Relaxed structures from a DFT study of interstitial H in amorphous In-Ga oxide (In:Ga = 1:2)

They can include metastable forms and reference structures, such as a clean host or a free molecule. Learned potentials proposed many of the starting structures, and made any amorphous part.

A periodic cell (Ga48HIn24O108, charge -1), relaxed in HSE06:
181
Lattice="13.1035 0 0 0 13.1035 0 0 0 13.1035" pbc="T T T"
O 5.634 1.209 0.024
O 3.024 10.087 0.016
O 2.912 12.991 0.028
Ga 4.542 6.265 0.164
In 9.218 10.467 0.338
O 0.687 8.297 0.53
O 8.63 8.465 0.823
O 6.471 6.495 0.89
O 5.99 9.41 0.924
O 0.486 11.181 0.888
O 10.767 0.745 1.138
Ga 2.919 1.39 1.126
O 3.723 7.92 1.166
O 5.922 3.538 1.273
In 7.772 4.836 1.328
O 8.498 2.82 1.369
Ga 11.624 5.388 1.44
O 9.679 6 1.357
Ga 4.178 9.795 1.487
Ga 0.281 3.163 1.562
O 11.492 3.476 1.638
O 10.952 9.975 1.61
Ga 6.953 8.085 1.69
In 6.726 1.67 1.789
O 4.063 5.462 1.799
O 9.006 11.755 1.924
O 1.417 1.865 2.043
Ga 10.136 2.311 2.004
O 0.345 4.859 2.275
O 11.937 7.011 2.321
Ga 0.491 7.864 2.342
In 10.082 7.977 2.317
In 10.991 12.016 2.44
O 4.095 0.944 2.451
In 4.872 12.072 2.489
O 6.75 12.942 2.65
Ga 5.071 4.27 2.789
Ga 3.568 6.913 2.842
In 1.226 11.023 2.88
O 2.978 9.802 3.008
O 1.772 6.893 3.252
O 7.748 7.799 3.302
O 6.97 4.869 3.396
O 0.095 9.341 3.36
O 12.704 12.396 3.419
O 4.886 8.043 3.596
Ga 8.061 12.067 3.559
O 3.831 3.214 3.72
O 9.798 2.302 3.817
Ga 3.083 1.464 3.939
O 2.183 12.611 3.877
O 6.778 2.252 3.951
Ga 0.63 5.477 4.024
O 4.507 5.657 4.33
O 10.103 8.648 4.273
O 7.503 10.435 4.262
O 9.813 12.367 4.317
H 6.703 1.393 4.398
In 6.326 6.651 4.461
Ga 4.181 9.493 4.55
O 4.845 11.302 4.624
Ga 0.481 0.125 4.83
O 1.448 1.778 4.847
In 8.222 3.542 4.77
O 12.517 4.072 4.909
Ga 8.356 8.904 4.881
In 12.018 8.921 4.993
O 12.793 6.789 5.056
Ga 3.672 4.294 5.219
O 9.79 5.176 5.163
O 1.872 4.678 5.268
O 4.031 0.812 5.407
In 10.278 1.072 5.397
O 7.287 12.78 5.425
Ga 0.801 3.205 5.749
Ga 6.399 11.101 5.736
In 3.1 12.004 5.721
O 2.804 9.829 5.772
O 11.634 10.852 5.799
O 12.244 0.99 5.948
O 7.667 7.444 5.881
O 5.639 9.257 5.926
Ga 9.922 11.343 5.946
Ga 11.407 4.901 6.099
O 1.034 12.162 6.258
O 8.774 2.157 6.412
O 7.367 4.792 6.398
Ga 8.75 6.036 6.413
O 8.864 9.968 6.489
O 4.635 3.586 6.554
Ga 4.622 1.763 6.814
Ga 0.37 7.116 6.776
O 12.834 8.807 6.897
O 9.592 12.771 7.034
Ga 7.765 0.485 7.067
O 2.147 7.423 7.208
O 5.139 6.498 7.27
In 12.933 10.922 7.439
O 0.555 2.859 7.539
O 10.727 3.893 7.505
O 12.582 5.685 7.472
Ga 5.804 8.303 7.462
Ga 2.641 9.235 7.457
O 6.685 11.289 7.638
O 6.107 1.152 7.682
Ga 12.754 1.283 7.739
O 3.625 11.955 7.709
Ga 6.258 5.028 7.848
O 9.748 6.365 7.854
Ga 3.408 6.329 7.967
O 2.571 4.725 8.083
O 3.293 1.636 8.159
Ga 9.612 2.539 8.17
Ga 8.262 10.206 8.277
O 4.208 8.885 8.397
O 11.135 1.441 8.55
O 7.195 8.7 8.567
O 1.467 10.122 8.567
O 0.708 0.059 8.746
Ga 2.647 0.04 8.799
O 8.419 1.207 8.831
In 0.597 4.541 8.871
O 5.675 3.782 9.007
Ga 10.548 5.003 9.059
In 5.144 11.435 9.085
O 11.675 11.352 9.097
O 7.165 5.996 9.206
O 9.768 9.203 9.197
In 3.672 3.343 9.254
In 8.761 7.42 9.397
In 10.222 12.944 9.448
O 8.679 11.523 9.535
O 9.218 3.755 9.6
In 6.552 1.902 9.673
O 3.678 6.601 9.764
O 12.048 4.115 10.051
O 0.702 6.345 10.154
Ga 10.984 10.046 10.235
O 3.523 12.321 10.209
Ga 4.155 8.405 10.303
Ga 1.129 9.818 10.317
O 10.377 6.329 10.374
O 6.214 12.889 10.431
Ga 0.367 0.036 10.631
O 2.163 4.076 10.608
O 5.234 9.931 10.552
O 4.628 2.175 10.782
O 12.589 9.079 10.805
O 1.688 1.26 10.854
Ga 2.339 5.955 10.876
O 2.407 8.697 11.001
Ga 7.817 12.222 11.017
O 11.788 0.376 11.141
In 6.593 5.886 11.158
O 0.98 11.446 11.241
In 12.157 6.922 11.261
O 9.163 0.275 11.435
Ga 8.814 3.54 11.406
O 7.981 7.661 11.43
O 7.136 2.875 11.452
In 4.449 0.278 11.687
O 5.184 7.521 11.714
Ga 1.902 2.735 11.864
Ga 11.95 3.756 11.853
In 6.513 9.163 11.983
O 10.725 10.693 11.963
O 10.381 2.785 12.108
O 5.1 4.843 12.094
O 7.634 10.88 12.216
O 8.394 5.181 12.278
Ga 10.573 0.908 12.403
Ga 5.305 3.004 12.477
O 2.705 6.426 12.555
O 10.905 7.896 12.625
O 0.295 2.999 12.75
O 11.998 5.369 12.718
Ga 9.298 6.956 12.651
Ga 2.41 8.268 12.915
Ga 1.903 11.51 12.869
O 3.295 2.743 13.05
In 12.24 9.679 13.08

A periodic cell (Ga48In24O108), relaxed in r2SCAN:
180
Lattice="13.1035 0 0 0 13.1035 0 0 0 13.1035" pbc="T T T"
O 3.151 9.976 0.004
O 3.014 12.87 0.123
Ga 4.56 6.115 0.288
In 9.221 10.511 0.351
O 0.703 8.256 0.475
O 6.5 6.531 0.807
O 8.643 8.495 0.806
O 0.58 11.142 0.827
O 6.021 9.465 0.976
O 10.825 0.748 1.137
Ga 2.9 1.361 1.076
O 5.996 3.52 1.13
O 8.521 2.78 1.286
In 7.785 4.823 1.296
O 9.704 5.999 1.343
O 3.611 7.782 1.268
Ga 11.639 5.389 1.448
Ga 4.265 9.498 1.463
Ga 0.293 3.159 1.564
O 10.98 10.03 1.623
O 11.507 3.47 1.668
Ga 6.999 8.079 1.683
In 6.76 1.573 1.758
O 8.96 11.851 1.905
Ga 10.135 2.305 1.985
O 4.307 5.384 2.008
O 1.472 1.895 2.108
O 0.37 4.869 2.256
O 11.971 7.035 2.319
Ga 0.548 7.829 2.289
In 10.095 7.977 2.298
O 4.074 1.126 2.452
In 10.967 12.062 2.454
O 6.577 12.774 2.613
O 3.571 10.555 2.775
In 1.274 11.143 2.798
Ga 5.323 3.935 2.856
Ga 3.614 6.766 3.018
In 4.639 12.405 3.191
O 1.789 6.874 3.27
O 7.786 7.794 3.295
O 0.337 9.362 3.32
O 6.963 5.015 3.381
O 12.745 12.462 3.377
O 4.872 8.199 3.48
Ga 8.001 12.05 3.555
O 6.465 2.517 3.66
O 9.666 2.236 3.771
O 3.735 3.406 3.754
Ga 2.975 1.701 3.893
O 2.294 12.609 3.852
Ga 0.614 5.473 4.023
O 10.167 8.701 4.245
O 7.486 10.377 4.222
O 9.813 12.352 4.301
In 6.314 6.707 4.497
In 8.039 3.463 4.691
O 4.343 6.022 4.682
Ga 4.383 9.499 4.692
Ga 0.419 0.155 4.851
O 1.399 1.782 4.881
O 12.498 4.053 4.882
Ga 8.414 8.881 4.858
In 12.121 8.952 4.914
O 4.931 11.309 4.933
O 12.784 6.807 5.027
O 9.796 5.137 5.111
O 4.022 0.823 5.259
Ga 3.656 4.439 5.288
O 1.824 4.711 5.316
In 10.24 1.087 5.383
O 7.374 12.705 5.418
O 2.842 9.796 5.691
Ga 0.773 3.234 5.788
O 11.65 10.853 5.771
Ga 6.597 11.024 5.845
In 3.046 12.032 5.808
O 7.748 7.435 5.884
Ga 9.935 11.35 5.933
O 12.209 0.994 5.97
O 5.764 9.157 5.969
Ga 11.379 4.882 6.075
O 1 12.139 6.207
O 8.713 2.158 6.388
O 7.344 4.777 6.365
Ga 8.775 5.977 6.371
O 4.642 3.578 6.526
O 8.796 10.021 6.468
Ga 4.637 1.746 6.71
Ga 0.38 7.098 6.748
O 12.919 8.825 6.84
Ga 7.768 0.487 7.04
O 9.625 12.77 7.049
O 2.163 7.401 7.199
O 5.186 6.485 7.345
Ga 2.637 9.208 7.409
In 12.921 10.917 7.45
O 10.75 3.853 7.49
O 12.587 5.671 7.451
O 6.086 1.109 7.622
O 0.571 2.843 7.569
Ga 5.834 8.256 7.553
O 6.74 11.283 7.713
Ga 12.734 1.288 7.767
O 9.762 6.307 7.84
O 3.589 11.948 7.757
Ga 6.31 5.015 7.869
O 2.595 4.718 8.045
Ga 3.434 6.324 7.974
O 3.296 1.603 8.081
Ga 9.594 2.536 8.155
Ga 8.308 10.189 8.319
O 4.21 8.9 8.387
O 1.491 10.113 8.54
O 11.128 1.461 8.588
O 7.22 8.698 8.636
O 0.697 0.022 8.728
O 8.414 1.182 8.811
Ga 2.645 0.069 8.869
In 0.618 4.55 8.869
O 5.707 3.754 8.994
Ga 10.57 4.976 9.056
O 9.829 9.169 9.122
In 5.138 11.415 9.09
O 11.705 11.353 9.125
In 3.699 3.311 9.186
O 7.194 5.979 9.233
In 8.797 7.386 9.384
In 10.226 12.945 9.455
In 6.552 1.874 9.637
O 9.219 3.744 9.59
O 8.745 11.467 9.61
O 3.719 6.58 9.777
O 12.065 4.104 10.051
O 0.763 6.327 10.172
Ga 10.972 10.038 10.229
Ga 4.163 8.399 10.314
Ga 1.126 9.757 10.278
O 3.518 12.283 10.25
O 10.402 6.312 10.391
O 6.231 12.873 10.401
O 2.174 4.02 10.564
O 5.227 9.936 10.566
Ga 0.354 13.059 10.621
O 4.632 2.139 10.749
O 1.713 1.166 10.839
O 12.58 9.053 10.781
Ga 2.403 5.885 10.89
O 2.399 8.646 10.992
Ga 7.824 12.228 11.033
O 11.793 0.346 11.148
In 6.575 5.921 11.188
O 1.015 11.379 11.229
In 12.202 6.904 11.274
O 9.154 0.301 11.45
O 7.141 2.859 11.425
Ga 8.82 3.526 11.4
O 8.017 7.675 11.42
In 4.489 0.244 11.696
Ga 1.904 2.681 11.814
O 5.172 7.558 11.752
Ga 11.972 3.737 11.852
In 6.541 9.164 11.969
O 10.725 10.691 11.956
O 10.398 2.781 12.105
O 5.067 4.827 12.07
O 8.409 5.176 12.263
O 7.605 10.907 12.253
Ga 10.585 0.908 12.407
Ga 5.379 2.978 12.431
O 2.746 6.325 12.593
Ga 9.335 6.939 12.616
O 12.041 5.347 12.73
O 10.938 7.888 12.652
O 0.311 2.938 12.751
Ga 2.023 11.404 12.808
Ga 2.43 8.173 12.88
O 3.293 2.692 13.002
O 5.675 1.166 13.1
In 12.255 9.681 13.064
